Relaxed structures from a DFT study of the W-terminated WC-type WC(0001) / bcc Mo(110) junction

They can include metastable forms and reference structures, such as a clean host or a free molecule. Learned potentials proposed many of the starting structures, and made any amorphous part.

The stack (C42Mo75W56), relaxed in r2SCAN under constraints:
173
Lattice="7.712 0 0 0 13.4954 0 0 0 33" pbc="T T F"
W 4.408 0.642 6.5
W 7.162 1.606 6.5
W 2.205 2.57 6.5
W 4.959 3.534 6.5
W 0.001 4.498 6.5
W 2.756 5.462 6.5
W 5.51 6.426 6.5
W 0.552 7.39 6.5
W 3.306 8.354 6.5
W 6.061 9.317 6.5
W 1.103 10.281 6.5
W 3.857 11.245 6.5
W 6.612 12.209 6.5
W 1.654 13.173 6.5
C 7.711 0.001 7.915
C 2.753 0.965 7.915
C 5.507 1.929 7.915
C 0.55 2.893 7.915
C 3.304 3.857 7.915
C 6.058 4.821 7.915
C 1.1 5.785 7.915
C 3.855 6.748 7.915
C 6.609 7.712 7.915
C 1.651 8.676 7.915
C 4.406 9.64 7.915
C 7.16 10.604 7.915
C 2.202 11.568 7.915
C 4.956 12.532 7.915
W 4.408 0.642 9.33
W 7.162 1.606 9.33
W 2.205 2.57 9.33
W 4.959 3.534 9.33
W 0.001 4.498 9.33
W 2.756 5.462 9.33
W 5.51 6.426 9.33
W 0.552 7.39 9.33
W 3.306 8.354 9.33
W 6.061 9.317 9.33
W 1.103 10.281 9.33
W 3.857 11.245 9.33
W 6.612 12.209 9.33
W 1.654 13.173 9.33
C 0.002 0.001 10.748
C 1.106 5.785 10.748
C 3.854 6.749 10.746
C 6.602 7.712 10.744
C 1.64 8.675 10.743
C 4.392 9.638 10.742
C 7.147 10.603 10.742
C 2.192 11.568 10.743
C 4.952 12.532 10.745
C 2.763 0.964 10.752
C 5.522 1.928 10.754
C 0.566 2.892 10.755
C 3.319 3.856 10.754
C 6.069 4.821 10.751
W 4.425 0.641 12.164
W 7.193 1.606 12.167
W 2.242 2.57 12.171
W 4.994 3.536 12.17
W 0.028 4.501 12.168
W 2.768 5.466 12.166
W 5.507 6.429 12.165
W 0.536 7.391 12.165
W 3.28 8.353 12.163
W 6.028 9.316 12.161
W 1.069 10.279 12.159
W 3.829 11.242 12.157
W 6.596 12.206 12.158
W 1.654 13.171 12.162
C 2.808 0.954 13.608
C 5.592 1.933 13.613
C 0.64 2.905 13.611
C 3.381 3.875 13.601
C 6.113 4.842 13.591
C 1.125 5.806 13.585
C 3.846 6.768 13.582
C 6.57 7.728 13.581
C 1.589 8.684 13.579
C 4.333 9.638 13.576
C 7.087 10.591 13.573
C 2.141 11.546 13.574
C 4.924 12.507 13.576
C 0.008 13.474 13.588
W 4.51 0.652 14.974
W 7.314 1.622 14.983
W 2.378 2.595 14.996
W 5.115 3.563 14.998
W 0.112 4.524 14.994
W 2.807 5.481 14.989
W 5.499 6.437 14.988
W 0.483 7.396 14.989
W 3.195 8.358 14.989
W 5.929 9.318 14.985
W 0.973 10.274 14.973
W 3.751 11.237 14.962
W 6.555 12.208 14.961
W 1.67 13.179 14.97
Mo 6.728 0.041 17.336
Mo 4.049 1.857 17.347
Mo 6.601 2.751 17.306
Mo 1.473 3.653 17.278
Mo 4.079 4.561 17.263
Mo 6.694 5.467 17.258
Mo 1.6 6.372 17.259
Mo 4.213 7.273 17.271
Mo 6.816 8.169 17.294
Mo 1.691 9.061 17.325
Mo 1.644 11.729 17.341
Mo 4.191 12.633 17.316
Mo 1.528 0.955 17.365
Mo 4.258 9.948 17.353
Mo 6.81 10.834 17.364
Mo 2.843 2.766 19.542
Mo 5.411 3.662 19.528
Mo 0.272 4.557 19.516
Mo 2.85 5.453 19.509
Mo 5.431 6.35 19.511
Mo 0.301 7.247 19.521
Mo 2.88 8.145 19.535
Mo 5.454 9.044 19.55
Mo 2.86 0.056 19.584
Mo 5.423 0.958 19.564
Mo 0.276 1.864 19.552
Mo 0.312 9.946 19.559
Mo 2.879 10.852 19.567
Mo 5.444 11.753 19.583
Mo 0.296 12.652 19.594
Mo 6.716 0.057 21.795
Mo 1.572 0.96 21.794
Mo 4.14 1.86 21.79
Mo 6.707 2.758 21.783
Mo 1.567 3.655 21.777
Mo 4.141 4.553 21.772
Mo 6.715 5.45 21.77
Mo 1.577 6.348 21.77
Mo 4.151 7.246 21.772
Mo 6.725 8.145 21.777
Mo 1.585 9.045 21.785
Mo 4.154 9.944 21.793
Mo 6.721 10.844 21.797
Mo 1.577 11.746 21.796
Mo 4.147 12.649 21.794
Mo 2.86 0.055 24.026
Mo 5.43 0.955 24.026
Mo 0.289 1.854 24.026
Mo 2.86 2.754 24.026
Mo 5.43 3.654 24.026
Mo 0.289 4.553 24.026
Mo 2.86 5.453 24.026
Mo 5.43 6.353 24.026
Mo 0.289 7.253 24.026
Mo 2.86 8.152 24.026
Mo 5.43 9.052 24.026
Mo 0.289 9.952 24.026
Mo 2.86 10.851 24.026
Mo 5.43 11.751 24.026
Mo 0.289 12.651 24.026
Mo 6.715 0.055 26.266
Mo 1.574 0.955 26.266
Mo 4.145 1.854 26.266
Mo 6.715 2.754 26.266
Mo 1.574 3.654 26.266
Mo 4.145 4.553 26.266
Mo 6.715 5.453 26.266
Mo 1.574 6.353 26.266
Mo 4.145 7.253 26.266
Mo 6.715 8.152 26.266
Mo 1.574 9.052 26.266
Mo 4.145 9.952 26.266
Mo 6.715 10.851 26.266
Mo 1.574 11.751 26.266
Mo 4.145 12.651 26.266

One of the parted halves (C42W56), relaxed in r2SCAN with the first 42 atoms held:
98
Lattice="7.712 0 0 0 13.4954 0 0 0 33" pbc="T T F"
W 4.408 0.642 6.5
W 7.162 1.606 6.5
W 2.205 2.57 6.5
W 4.959 3.534 6.5
W 0.001 4.498 6.5
W 2.756 5.462 6.5
W 5.51 6.426 6.5
W 0.552 7.39 6.5
W 3.306 8.354 6.5
W 6.061 9.317 6.5
W 1.103 10.281 6.5
W 3.857 11.245 6.5
W 6.612 12.209 6.5
W 1.654 13.173 6.5
C 7.711 0.001 7.915
C 2.753 0.965 7.915
C 5.507 1.929 7.915
C 0.55 2.893 7.915
C 3.304 3.857 7.915
C 6.058 4.821 7.915
C 1.1 5.785 7.915
C 3.855 6.748 7.915
C 6.609 7.712 7.915
C 1.651 8.676 7.915
C 4.406 9.64 7.915
C 7.16 10.604 7.915
C 2.202 11.568 7.915
C 4.956 12.532 7.915
W 4.408 0.642 9.33
W 7.162 1.606 9.33
W 2.205 2.57 9.33
W 4.959 3.534 9.33
W 0.001 4.498 9.33
W 2.756 5.462 9.33
W 5.51 6.426 9.33
W 0.552 7.39 9.33
W 3.306 8.354 9.33
W 6.061 9.317 9.33
W 1.103 10.281 9.33
W 3.857 11.245 9.33
W 6.612 12.209 9.33
W 1.654 13.173 9.33
C 0 0 10.749
C 2.754 0.964 10.749
C 5.508 1.928 10.749
C 0.55 2.892 10.749
C 3.305 3.856 10.749
C 6.059 4.82 10.749
C 1.101 5.784 10.749
C 3.855 6.748 10.749
C 6.61 7.712 10.749
C 1.652 8.676 10.749
C 4.406 9.64 10.749
C 7.161 10.604 10.749
C 2.203 11.568 10.749
C 4.957 12.532 10.749
W 4.408 0.642 12.165
W 7.163 1.606 12.165
W 2.205 2.57 12.165
W 4.959 3.534 12.165
W 0.001 4.497 12.165
W 2.756 5.461 12.165
W 5.51 6.425 12.165
W 0.552 7.389 12.165
W 3.307 8.353 12.165
W 6.061 9.317 12.165
W 1.103 10.281 12.165
W 3.858 11.245 12.165
W 6.612 12.209 12.165
W 1.654 13.173 12.165
C 0 0 13.599
C 2.754 0.964 13.599
C 5.508 1.928 13.599
C 0.551 2.892 13.599
C 3.305 3.856 13.599
C 6.059 4.82 13.599
C 1.101 5.784 13.599
C 3.856 6.748 13.599
C 6.61 7.711 13.599
C 1.653 8.675 13.599
C 4.407 9.64 13.599
C 7.161 10.603 13.599
C 2.203 11.567 13.599
C 4.958 12.531 13.599
W 4.41 0.64 14.95
W 2.207 2.568 14.95
W 4.961 3.532 14.95
W 0.004 4.496 14.95
W 2.758 5.46 14.95
W 5.512 6.424 14.95
W 0.555 7.388 14.95
W 3.309 8.352 14.95
W 6.063 9.316 14.95
W 1.106 10.28 14.95
W 6.614 12.208 14.95
W 1.656 13.172 14.95
W 7.164 1.604 14.95
W 3.86 11.244 14.95

One of the parted halves (Mo75), relaxed in r2SCAN with the first 30 atoms held:
75
Lattice="7.712 0 0 0 13.4954 0 0 0 33" pbc="T T F"
Mo 2.86 0.055 24.026
Mo 5.43 0.955 24.026
Mo 0.289 1.854 24.026
Mo 2.86 2.754 24.026
Mo 5.43 3.654 24.026
Mo 0.289 4.553 24.026
Mo 2.86 5.453 24.026
Mo 5.43 6.353 24.026
Mo 0.289 7.253 24.026
Mo 2.86 8.152 24.026
Mo 5.43 9.052 24.026
Mo 0.289 9.952 24.026
Mo 2.86 10.851 24.026
Mo 5.43 11.751 24.026
Mo 0.289 12.651 24.026
Mo 6.715 0.055 26.266
Mo 1.574 0.955 26.266
Mo 4.145 1.854 26.266
Mo 6.715 2.754 26.266
Mo 1.574 3.654 26.266
Mo 4.145 4.553 26.266
Mo 6.715 5.453 26.266
Mo 1.574 6.353 26.266
Mo 4.145 7.253 26.266
Mo 6.715 8.152 26.266
Mo 1.574 9.052 26.266
Mo 4.145 9.952 26.266
Mo 6.715 10.851 26.266
Mo 1.574 11.751 26.266
Mo 4.145 12.651 26.266
Mo 6.715 0.056 17.399
Mo 1.573 0.955 17.399
Mo 4.144 1.855 17.399
Mo 6.715 2.755 17.399
Mo 1.575 3.654 17.399
Mo 4.145 4.554 17.399
Mo 6.715 5.454 17.399
Mo 1.574 6.353 17.399
Mo 4.145 7.252 17.399
Mo 6.716 8.152 17.399
Mo 1.574 9.052 17.399
Mo 4.144 9.952 17.399
Mo 6.715 10.852 17.399
Mo 1.574 11.751 17.399
Mo 4.144 12.651 17.399
Mo 2.859 0.055 19.537
Mo 5.43 0.955 19.537
Mo 0.289 1.854 19.537
Mo 2.859 2.754 19.537
Mo 5.43 3.654 19.537
Mo 0.289 4.554 19.537
Mo 2.859 5.453 19.537
Mo 5.43 6.353 19.537
Mo 0.288 7.253 19.537
Mo 2.859 8.153 19.537
Mo 5.43 9.052 19.537
Mo 0.289 9.952 19.537
Mo 2.859 10.851 19.537
Mo 5.43 11.751 19.537
Mo 0.289 12.651 19.537
Mo 6.715 0.055 21.787
Mo 1.574 0.955 21.787
Mo 4.145 1.855 21.786
Mo 6.715 2.754 21.787
Mo 1.574 3.654 21.786
Mo 4.145 4.554 21.787
Mo 6.715 5.453 21.787
Mo 1.574 6.353 21.787
Mo 4.145 7.253 21.787
Mo 6.715 8.152 21.786
Mo 1.574 9.052 21.786
Mo 4.145 9.952 21.786
Mo 6.715 10.851 21.786
Mo 1.574 11.751 21.787
Mo 4.145 12.651 21.787
